Relaxed structures from a DFT study of EtSH adsorbed on fluorinated rutile TiO2(110), with 5.2 terminal F and 5.2 bridging F per nm²

They can include metastable forms and reference structures, such as a clean host or a free molecule. Learned potentials proposed many of the starting structures, and made any amorphous part.

A slab (C2F12H18O72STi36), relaxed in r2SCAN+rVV10 with the first 54 atoms held:
141
Lattice="10.9719 0 0 3.3121 10.4601 0 0 0 32" pbc="T T F"
H 0.694 0.504 5
H 3.074 2.247 5
H 5.455 3.991 5
H 7.835 5.734 5
H 10.216 7.477 5
H 12.597 9.221 5
H 6.2 1.511 5.433
O 2.484 1.582 5.391
O 4.865 3.325 5.391
H 8.581 3.255 5.433
H 10.962 4.998 5.433
O 7.245 5.068 5.391
H 2.371 6.741 5.433
O 9.626 6.812 5.391
H 4.751 8.485 5.433
O 12.007 8.555 5.391
H 7.132 10.228 5.433
O 3.415 10.299 5.391
O 6.676 0.872 6.001
O 9.057 2.615 6.001
O 11.438 4.358 6.001
O 2.846 6.102 6.001
O 5.227 7.845 6.001
O 7.608 9.588 6.001
Ti 0 0 7.27
Ti 5.486 0 7.27
O 9.032 0.152 7.27
O 4.321 1.591 7.27
Ti 2.381 1.743 7.27
Ti 7.867 1.743 7.27
O 11.413 1.895 7.27
O 6.701 3.335 7.27
Ti 4.761 3.487 7.27
Ti 10.247 3.487 7.27
O 2.821 3.639 7.27
O 9.082 5.078 7.27
Ti 1.656 5.23 7.27
Ti 7.142 5.23 7.27
O 5.202 5.382 7.27
O 11.463 6.821 7.27
Ti 4.037 6.973 7.27
Ti 9.523 6.973 7.27
O 7.583 7.125 7.27
O 2.871 8.565 7.27
Ti 6.417 8.717 7.27
Ti 11.903 8.717 7.27
O 9.963 8.869 7.27
O 5.252 10.308 7.27
O 6.676 0.872 8.538
O 9.057 2.615 8.538
O 11.438 4.358 8.538
O 2.846 6.102 8.538
O 5.227 7.845 8.538
O 7.608 9.588 8.538
O 2.402 1.739 9.28
O 4.788 3.475 9.281
O 7.165 5.212 9.283
O 9.554 6.961 9.284
O 11.929 8.707 9.281
O 3.331 10.454 9.279
Ti 6.677 0.846 10.472
O 4.751 0.996 10.526
O 11.003 2.466 10.522
Ti 9.08 2.61 10.54
O 2.408 4.213 10.549
Ti 11.43 4.332 10.546
O 9.522 4.487 10.531
O 4.799 5.954 10.515
Ti 2.86 6.088 10.475
O 7.172 7.694 10.524
Ti 5.231 7.826 10.503
O 3.316 7.98 10.529
O 9.547 9.43 10.512
Ti 7.616 9.573 10.503
O 5.692 9.717 10.539
O 8.618 0.726 10.553
Ti 1.174 0.826 10.556
Ti 3.551 2.583 10.568
O 7.142 2.736 10.579
Ti 5.937 4.317 10.571
Ti 8.306 6.07 10.571
O 11.908 6.228 10.575
Ti 10.686 7.796 10.582
Ti 13.062 9.548 10.562
O 0.025 0.004 11.822
O 2.385 1.737 11.822
O 4.766 3.483 11.808
O 7.17 5.227 11.826
O 9.532 6.956 11.827
O 11.916 8.719 11.812
O 6.617 0.794 12.474
O 9.136 2.649 12.545
O 2.935 6.136 12.481
O 5.248 7.829 12.521
O 7.629 9.568 12.522
O 11.399 4.309 12.555
Ti 7.832 1.795 13.492
Ti 12.605 5.272 13.522
O 9.027 0.166 13.734
O 6.702 3.298 13.685
O 2.83 3.656 13.737
O 11.508 6.815 13.717
Ti 6.39 8.763 13.676
Ti 5.465 0.031 13.769
O 4.338 1.544 13.793
O 5.212 5.406 13.821
Ti 4.013 7.018 13.766
O 7.595 7.118 13.814
O 2.918 8.541 13.79
O 9.949 8.876 13.821
O 5.289 10.281 13.768
Ti 10.935 0.022 13.862
Ti 2.387 1.78 13.864
O 11.39 1.94 13.871
Ti 4.751 3.531 13.887
O 9.151 5.009 13.904
Ti 7.134 5.249 13.898
Ti 9.522 6.978 13.918
Ti 11.868 8.747 13.889
Ti 10.247 3.486 14.093
F 6.697 0.875 14.965
F 8.805 2.49 14.984
F 11.656 4.529 15.013
F 2.858 6.094 14.973
F 5.257 7.851 15.03
F 7.605 9.565 15.033
F 4.803 3.434 15.647
F 3.334 10.45 15.641
F 2.392 1.76 15.65
F 7.166 5.115 15.662
F 9.609 6.951 15.678
F 11.948 8.721 15.651
H 11.65 2.455 16.719
H 9.326 1.144 16.887
S 10.546 3.212 16.896
H 7.619 3.019 17.169
C 9.455 1.946 17.613
C 8.137 2.58 18.02
H 7.49 1.814 18.448
H 9.993 1.54 18.471
H 8.285 3.359 18.768

A slab (C2F12H18O72STi36), relaxed in r2SCAN+rVV10 with the first 54 atoms held:
141
Lattice="10.9719 0 0 3.3121 10.4601 0 0 0 32" pbc="T T F"
H 0.694 0.504 5
H 3.074 2.247 5
H 5.455 3.991 5
H 7.835 5.734 5
H 10.216 7.477 5
H 12.597 9.221 5
H 6.2 1.511 5.433
O 2.484 1.582 5.391
O 4.865 3.325 5.391
H 8.581 3.255 5.433
H 10.962 4.998 5.433
O 7.245 5.068 5.391
H 2.371 6.741 5.433
O 9.626 6.812 5.391
H 4.751 8.485 5.433
O 12.007 8.555 5.391
H 7.132 10.228 5.433
O 3.415 10.299 5.391
O 6.676 0.872 6.001
O 9.057 2.615 6.001
O 11.438 4.358 6.001
O 2.846 6.102 6.001
O 5.227 7.845 6.001
O 7.608 9.588 6.001
Ti 0 0 7.27
Ti 5.486 0 7.27
O 9.032 0.152 7.27
O 4.321 1.591 7.27
Ti 2.381 1.743 7.27
Ti 7.867 1.743 7.27
O 11.413 1.895 7.27
O 6.701 3.335 7.27
Ti 4.761 3.487 7.27
Ti 10.247 3.487 7.27
O 2.821 3.639 7.27
O 9.082 5.078 7.27
Ti 1.656 5.23 7.27
Ti 7.142 5.23 7.27
O 5.202 5.382 7.27
O 11.463 6.821 7.27
Ti 4.037 6.973 7.27
Ti 9.523 6.973 7.27
O 7.583 7.125 7.27
O 2.871 8.565 7.27
Ti 6.417 8.717 7.27
Ti 11.903 8.717 7.27
O 9.963 8.869 7.27
O 5.252 10.308 7.27
O 6.676 0.872 8.538
O 9.057 2.615 8.538
O 11.438 4.358 8.538
O 2.846 6.102 8.538
O 5.227 7.845 8.538
O 7.608 9.588 8.538
O 2.405 1.734 9.284
O 4.784 3.476 9.285
O 7.166 5.221 9.284
O 9.547 6.964 9.284
O 11.927 8.707 9.285
O 3.337 10.451 9.284
O 8.619 0.723 10.53
Ti 6.682 0.854 10.492
O 4.76 0.999 10.546
O 11 2.465 10.53
Ti 9.061 2.598 10.493
O 7.14 2.742 10.546
O 2.409 4.21 10.531
Ti 11.443 4.338 10.491
O 9.521 4.485 10.544
O 4.79 5.954 10.528
Ti 2.851 6.086 10.489
O 11.903 6.229 10.546
O 7.17 7.697 10.532
Ti 5.232 7.827 10.493
O 3.312 7.974 10.545
O 9.551 9.439 10.531
Ti 7.613 9.571 10.492
O 5.692 9.716 10.546
Ti 1.157 0.825 10.571
Ti 3.545 2.573 10.564
Ti 5.923 4.316 10.579
Ti 8.303 6.056 10.572
Ti 10.683 7.8 10.574
Ti 13.061 9.543 10.576
O 2.396 1.738 11.826
O 4.772 3.486 11.825
O 7.154 5.225 11.825
O 9.536 6.968 11.826
O 11.917 8.713 11.827
O 3.324 10.459 11.827
O 6.698 0.855 12.522
O 9.073 2.599 12.522
O 11.451 4.34 12.516
O 2.87 6.092 12.517
O 5.245 7.828 12.523
O 7.627 9.573 12.523
Ti 5.454 0.055 13.711
Ti 7.837 1.793 13.711
Ti 10.211 3.54 13.718
Ti 12.595 5.283 13.691
Ti 4.009 7.023 13.712
Ti 6.386 8.77 13.709
O 9.03 0.166 13.816
O 4.363 1.557 13.767
O 11.412 1.912 13.812
O 6.733 3.296 13.782
O 2.814 3.653 13.808
O 9.114 5.039 13.772
O 5.198 5.398 13.81
O 11.5 6.786 13.766
O 7.581 7.141 13.812
O 2.911 8.529 13.78
O 9.962 8.883 13.814
O 5.285 10.267 13.767
Ti 10.95 0.039 13.903
Ti 2.355 1.787 13.873
Ti 4.742 3.526 13.901
Ti 7.12 5.271 13.906
Ti 9.5 7.018 13.898
Ti 11.883 8.755 13.905
F 6.687 0.865 15.022
F 9.067 2.609 15.021
F 11.445 4.369 15.008
F 2.854 6.093 15.019
F 5.24 7.84 15.023
F 7.617 9.586 15.021
F 2.451 1.667 15.639
F 4.781 3.447 15.661
F 7.185 5.182 15.66
F 9.583 6.906 15.654
F 11.956 8.651 15.661
F 3.368 10.421 15.664
H 2.249 3.854 16.842
H 11.606 5.788 17.186
H 0.875 1.805 17.484
S 11.241 2.95 17.844
C 1.741 4.02 17.793
H 2.204 6.113 17.928
C 12.296 5.469 17.969
H 2.419 3.704 18.587
H 11.806 5.626 18.931

A slab (C2F12H18O72STi36), relaxed in r2SCAN+rVV10 with the first 54 atoms held:
141
Lattice="10.9719 0 0 3.3121 10.4601 0 0 0 32" pbc="T T F"
H 0.694 0.504 5
H 3.074 2.247 5
H 5.455 3.991 5
H 7.835 5.734 5
H 10.216 7.477 5
H 12.597 9.221 5
H 6.2 1.511 5.433
O 2.484 1.582 5.391
O 4.865 3.325 5.391
H 8.581 3.255 5.433
H 10.962 4.998 5.433
O 7.245 5.068 5.391
H 2.371 6.741 5.433
O 9.626 6.812 5.391
H 4.751 8.485 5.433
O 12.007 8.555 5.391
H 7.132 10.228 5.433
O 3.415 10.299 5.391
O 6.676 0.872 6.001
O 9.057 2.615 6.001
O 11.438 4.358 6.001
O 2.846 6.102 6.001
O 5.227 7.845 6.001
O 7.608 9.588 6.001
Ti 0 0 7.27
Ti 5.486 0 7.27
O 9.032 0.152 7.27
O 4.321 1.591 7.27
Ti 2.381 1.743 7.27
Ti 7.867 1.743 7.27
O 11.413 1.895 7.27
O 6.701 3.335 7.27
Ti 4.761 3.487 7.27
Ti 10.247 3.487 7.27
O 2.821 3.639 7.27
O 9.082 5.078 7.27
Ti 1.656 5.23 7.27
Ti 7.142 5.23 7.27
O 5.202 5.382 7.27
O 11.463 6.821 7.27
Ti 4.037 6.973 7.27
Ti 9.523 6.973 7.27
O 7.583 7.125 7.27
O 2.871 8.565 7.27
Ti 6.417 8.717 7.27
Ti 11.903 8.717 7.27
O 9.963 8.869 7.27
O 5.252 10.308 7.27
O 6.676 0.872 8.538
O 9.057 2.615 8.538
O 11.438 4.358 8.538
O 2.846 6.102 8.538
O 5.227 7.845 8.538
O 7.608 9.588 8.538
O 2.404 1.734 9.284
O 4.784 3.477 9.285
O 7.166 5.221 9.284
O 9.546 6.964 9.284
O 11.927 8.708 9.284
O 3.337 10.451 9.284
O 8.619 0.723 10.531
Ti 6.681 0.853 10.492
O 4.76 0.999 10.545
O 11 2.466 10.531
Ti 9.061 2.598 10.493
O 7.14 2.742 10.545
O 2.409 4.21 10.531
Ti 11.442 4.339 10.492
O 9.521 4.485 10.544
O 4.79 5.953 10.53
Ti 2.85 6.084 10.491
O 11.902 6.229 10.545
O 7.17 7.697 10.532
Ti 5.231 7.827 10.493
O 3.311 7.973 10.545
O 9.55 9.439 10.532
Ti 7.612 9.57 10.493
O 5.691 9.716 10.546
Ti 1.158 0.826 10.568
Ti 3.545 2.573 10.566
Ti 5.923 4.316 10.578
Ti 8.302 6.056 10.572
Ti 10.681 7.798 10.575
Ti 13.059 9.541 10.574
O 2.395 1.739 11.826
O 4.773 3.483 11.826
O 7.154 5.225 11.825
O 9.536 6.968 11.826
O 11.917 8.712 11.826
O 3.325 10.458 11.825
O 6.694 0.857 12.522
O 9.072 2.601 12.521
O 11.453 4.344 12.518
O 2.865 6.089 12.52
O 5.245 7.83 12.522
O 7.626 9.574 12.523
Ti 5.454 0.054 13.71
Ti 7.835 1.795 13.71
Ti 10.211 3.542 13.713
Ti 12.593 5.284 13.704
Ti 4.006 7.024 13.709
Ti 6.385 8.771 13.71
O 9.029 0.167 13.809
O 4.359 1.556 13.771
O 11.412 1.912 13.808
O 6.735 3.298 13.778
O 2.817 3.654 13.81
O 9.114 5.041 13.774
O 5.197 5.397 13.809
O 11.499 6.786 13.772
O 7.58 7.141 13.81
O 2.909 8.53 13.777
O 9.961 8.884 13.811
O 5.286 10.269 13.769
Ti 10.947 0.04 13.892
Ti 2.355 1.787 13.875
Ti 4.739 3.527 13.901
Ti 7.118 5.272 13.906
Ti 9.497 7.017 13.902
Ti 11.88 8.757 13.904
F 6.688 0.866 15.021
F 9.07 2.606 15.02
F 11.445 4.357 15.013
F 2.857 6.097 15.02
F 5.239 7.84 15.021
F 7.617 9.585 15.021
F 2.434 1.68 15.646
F 4.798 3.44 15.659
F 7.183 5.184 15.66
F 9.577 6.916 15.656
F 11.953 8.662 15.659
F 3.362 10.426 15.655
H 2.499 3.925 16.953
H 0.666 1.883 17.104
H 12.347 5.237 17.358
C 2.04 4.479 17.772
S 10.885 2.655 17.908
H 2.839 4.985 18.321
C 1.285 3.546 18.703
H 1.95 2.805 19.149
H 11.784 4.097 19.517

A slab (C2F12H18O72STi36), relaxed in r2SCAN+rVV10 with the first 54 atoms held:
141
Lattice="10.9719 0 0 3.3121 10.4601 0 0 0 32" pbc="T T F"
H 0.694 0.504 5
H 3.074 2.247 5
H 5.455 3.991 5
H 7.835 5.734 5
H 10.216 7.477 5
H 12.597 9.221 5
H 6.2 1.511 5.433
O 2.484 1.582 5.391
O 4.865 3.325 5.391
H 8.581 3.255 5.433
H 10.962 4.998 5.433
O 7.245 5.068 5.391
H 2.371 6.741 5.433
O 9.626 6.812 5.391
H 4.751 8.485 5.433
O 12.007 8.555 5.391
H 7.132 10.228 5.433
O 3.415 10.299 5.391
O 6.676 0.872 6.001
O 9.057 2.615 6.001
O 11.438 4.358 6.001
O 2.846 6.102 6.001
O 5.227 7.845 6.001
O 7.608 9.588 6.001
Ti 0 0 7.27
Ti 5.486 0 7.27
O 9.032 0.152 7.27
O 4.321 1.591 7.27
Ti 2.381 1.743 7.27
Ti 7.867 1.743 7.27
O 11.413 1.895 7.27
O 6.701 3.335 7.27
Ti 4.761 3.487 7.27
Ti 10.247 3.487 7.27
O 2.821 3.639 7.27
O 9.082 5.078 7.27
Ti 1.656 5.23 7.27
Ti 7.142 5.23 7.27
O 5.202 5.382 7.27
O 11.463 6.821 7.27
Ti 4.037 6.973 7.27
Ti 9.523 6.973 7.27
O 7.583 7.125 7.27
O 2.871 8.565 7.27
Ti 6.417 8.717 7.27
Ti 11.903 8.717 7.27
O 9.963 8.869 7.27
O 5.252 10.308 7.27
O 6.676 0.872 8.538
O 9.057 2.615 8.538
O 11.438 4.358 8.538
O 2.846 6.102 8.538
O 5.227 7.845 8.538
O 7.608 9.588 8.538
O 2.405 1.735 9.284
O 4.785 3.478 9.284
O 7.165 5.22 9.285
O 9.547 6.965 9.284
O 11.927 8.708 9.284
O 3.336 10.452 9.285
O 8.62 0.724 10.532
Ti 6.678 0.854 10.489
O 4.759 0.999 10.544
O 11.001 2.467 10.532
Ti 9.062 2.596 10.489
O 7.141 2.743 10.546
O 2.409 4.21 10.533
Ti 11.441 4.341 10.492
O 9.522 4.486 10.544
O 4.789 5.953 10.533
Ti 2.85 6.083 10.491
O 11.902 6.229 10.546
O 7.169 7.696 10.532
Ti 5.23 7.827 10.493
O 3.31 7.972 10.546
O 9.55 9.44 10.532
Ti 7.611 9.569 10.491
O 5.691 9.715 10.544
Ti 1.155 0.824 10.575
Ti 3.535 2.567 10.572
Ti 5.923 4.315 10.564
Ti 8.302 6.057 10.581
Ti 10.68 7.799 10.571
Ti 13.059 9.542 10.575
O 2.395 1.738 11.827
O 4.776 3.482 11.826
O 7.156 5.226 11.826
O 9.536 6.968 11.826
O 11.916 8.713 11.826
O 3.326 10.456 11.827
O 6.691 0.857 12.516
O 9.081 2.607 12.519
O 11.453 4.348 12.525
O 2.861 6.091 12.524
O 5.241 7.833 12.523
O 7.62 9.574 12.52
Ti 5.449 0.05 13.704
Ti 7.836 1.798 13.692
Ti 10.216 3.542 13.716
Ti 12.594 5.286 13.711
Ti 4.002 7.029 13.711
Ti 6.383 8.768 13.715
O 9.028 0.171 13.8
O 4.357 1.554 13.772
O 11.412 1.914 13.814
O 6.739 3.299 13.768
O 2.818 3.655 13.807
O 9.118 5.043 13.78
O 5.199 5.399 13.808
O 11.498 6.789 13.782
O 7.577 7.14 13.811
O 2.904 8.53 13.783
O 9.957 8.886 13.804
O 5.285 10.272 13.781
Ti 10.947 0.044 13.905
Ti 2.357 1.784 13.901
Ti 4.734 3.533 13.874
Ti 7.118 5.27 13.902
Ti 9.496 7.017 13.906
Ti 11.876 8.762 13.899
F 6.69 0.872 15.013
F 9.065 2.606 15.02
F 11.451 4.354 15.025
F 2.859 6.095 15.023
F 5.237 7.838 15.024
F 7.62 9.581 15.017
F 4.816 3.426 15.644
F 2.446 1.694 15.66
F 7.187 5.169 15.659
F 9.566 6.93 15.66
F 11.929 8.697 15.659
F 3.344 10.422 15.662
H 4.835 1.658 17.033
H 7.003 2.831 17.048
H 7.305 0.325 17.324
S 5.045 0.751 18.006
C 7.306 2.387 17.998
C 6.852 0.943 18.101
H 8.395 2.441 18.064
H 6.879 2.993 18.797
H 7.123 0.504 19.062
